Relaxed surfaces of Gd3CuO6 (P-1)

Miller indices refer to the conventional cell with roughly a = 7.4 Å, b = 5.5 Å, c = 7.0 Å, alpha = 92.2°, beta = 71.8°, gamma = 91.1°. A slab's termination, or an adsorbate's site, needn't be the most stable one. Unless it was free, the lattice is the bulk crystal's, which may come from another functional.

A (2-11) slab (8 Cu, 24 Gd and 48 O atoms), relaxed in r2SCAN+U:
80
Lattice="8.7578 0 0 -0.484 10.0773 0 0 0 26.51" pbc="T T F"
O 5.386 3.897 7.781
O 5.94 7.687 7.914
O 0.747 9.181 7.928
O 1.715 2.639 8.026
O 6.529 1.594 8.434
O 1.58 6.746 8.364
Gd 3.878 2.438 8.528
Gd 8.103 7.545 8.518
Gd 0.27 1.031 8.745
Cu 6.856 3.416 8.739
Cu 2.239 8.48 8.719
Gd 4.855 5.912 8.75
O 3.419 0.148 9.037
Gd 1.117 4.592 8.986
Gd 5.224 9.533 8.971
O 7.28 5.25 9.055
O 3.226 4.351 9.487
O 7.31 9.295 9.636
O 3.715 7.83 9.67
O 8.317 3.009 9.787
O 4.524 2.213 10.779
O -0.071 7.108 10.756
O 0.943 0.788 10.857
O 5.087 5.753 10.966
O 1.03 4.824 11.347
O 4.942 9.908 11.303
Gd 3.092 0.51 11.446
Gd 7.222 5.502 11.493
Cu 6 1.578 11.722
Cu 1.399 6.624 11.742
Gd 3.566 4.146 11.753
Gd 7.995 9.083 11.78
Gd 4.344 7.7 11.944
Gd 0.177 2.627 11.992
O 1.757 8.418 12.145
O 6.549 3.315 12.174
O 6.488 7.449 12.456
O 2.328 2.357 12.553
O 7.452 0.956 12.694
O 2.846 6.134 12.759
O 3.669 0.178 13.751
O 7.82 5.357 13.816
O 4.187 3.955 13.957
O 8.3 8.941 14.054
O -0.034 2.997 14.335
O 4.273 7.972 14.365
Gd 6.338 3.685 14.518
Gd 1.687 8.689 14.566
Gd 6.793 7.306 14.729
Gd 2.949 2.166 14.757
Cu 0.515 4.734 14.788
Cu 4.632 9.765 14.768
Gd 8.05 0.81 15.017
Gd 3.422 5.802 15.063
O 5.485 1.488 15.163
O 1.089 6.481 15.206
O 1.428 0.559 15.544
O 1.991 4.099 15.73
O 5.571 5.524 15.652
O 6.101 9.281 15.754
O 6.956 3.303 16.723
O 2.316 8.559 16.84
O 7.479 7.095 16.874
O 3.288 1.962 17.023
O 7.992 1.062 17.455
Gd 5.397 1.72 17.523
O 3.095 6.164 17.473
Gd 0.807 6.857 17.539
Gd 1.66 0.4 17.76
Cu 8.417 2.896 17.771
Gd 6.245 5.281 17.764
Cu 3.792 7.91 17.791
Gd 2.637 3.874 17.982
Gd 6.686 8.844 17.991
O -0.014 4.717 18.076
O 4.45 9.644 18.146
O 4.8 3.673 18.484
O 5.284 7.208 18.582
O 0.091 8.703 18.596
O 1.129 2.415 18.729

A (012) slab (8 Cu, 24 Gd and 48 O atoms), relaxed in r2SCAN+U with the first 32 atoms held:
80
Lattice="7.3493 0 0 -2.4054 12.9443 0 0 0 26.1604" pbc="T T F"
Gd 3.931 1.093 11.53
Gd 2.025 4.246 11.471
Gd 5.744 4.271 11.485
O 0.219 5.805 11.487
O 3.888 5.8 11.679
Cu 0.894 7.548 11.674
Cu 4.568 7.548 11.674
O 5.249 9.295 11.669
Gd 0.262 1.058 11.818
O 1.568 9.29 11.862
Gd 3.392 10.825 11.864
Gd -0.238 10.85 11.878
O 2.153 2.213 12.484
O 5.72 2.222 12.483
O -2.139 11.888 12.847
O 1.558 12.027 12.814
O 0.126 7.742 13.346
O 3.823 7.881 13.313
O 1.936 4.612 13.677
O 5.719 4.603 13.677
Gd 3.828 5.766 14.342
Gd 1.922 8.919 14.282
Gd 5.641 8.944 14.296
O 0.116 10.479 14.298
O 0.202 1.024 14.481
O 3.785 10.474 14.491
Cu 0.791 12.221 14.486
Cu 4.465 12.221 14.486
Gd 0.159 5.732 14.63
O 3.87 1.019 14.674
Gd 2.065 2.579 14.69
Gd 5.695 2.554 14.676
O 1.77 11.373 7.79
O -1.959 11.461 7.919
O -0.21 8.043 8.037
O 3.528 8 8.045
O 0.482 1.223 8.579
Gd 1.667 9.192 8.711
Gd -0.129 12.466 8.662
Gd 3.575 12.545 8.657
O 4.146 1.14 8.849
Gd 5.355 9.294 8.822
Cu 0.93 2.937 8.889
Cu 4.629 2.93 8.921
O 1.651 4.648 8.909
O 5.38 4.674 8.87
Gd 3.555 6.143 9.105
Gd -0.158 6.161 9.09
O 3.384 10.429 9.632
O -0.085 10.4 9.669
O 1.703 7.31 10.048
O 5.339 7.248 10.056
O 0.207 3.068 10.575
O 3.879 3.25 10.618
O -0.347 12.871 10.825
O 3.472 12.853 10.848
O 2.032 6.897 15.336
O 5.562 6.916 15.313
O 0.211 3.575 15.542
O 3.882 3.757 15.585
O -0.019 12.46 16.112
O 3.694 12.521 16.104
O -1.7 9.339 16.528
O 1.768 9.368 16.492
Gd 0.534 0.682 17.055
Gd 4.248 0.663 17.071
Cu -0.539 3.896 17.24
O 2.439 2.177 17.25
O 6.059 2.15 17.29
Cu 3.16 3.888 17.271
O -0.055 5.685 17.313
Gd 3.678 10.474 17.338
Gd 0.017 10.577 17.449
Gd 5.461 7.225 17.504
Gd 1.815 7.303 17.499
O 3.609 5.599 17.581
O 1.893 11.726 18.123
O -1.845 11.77 18.115
O 3.644 8.307 18.242
O -0.084 8.397 18.372
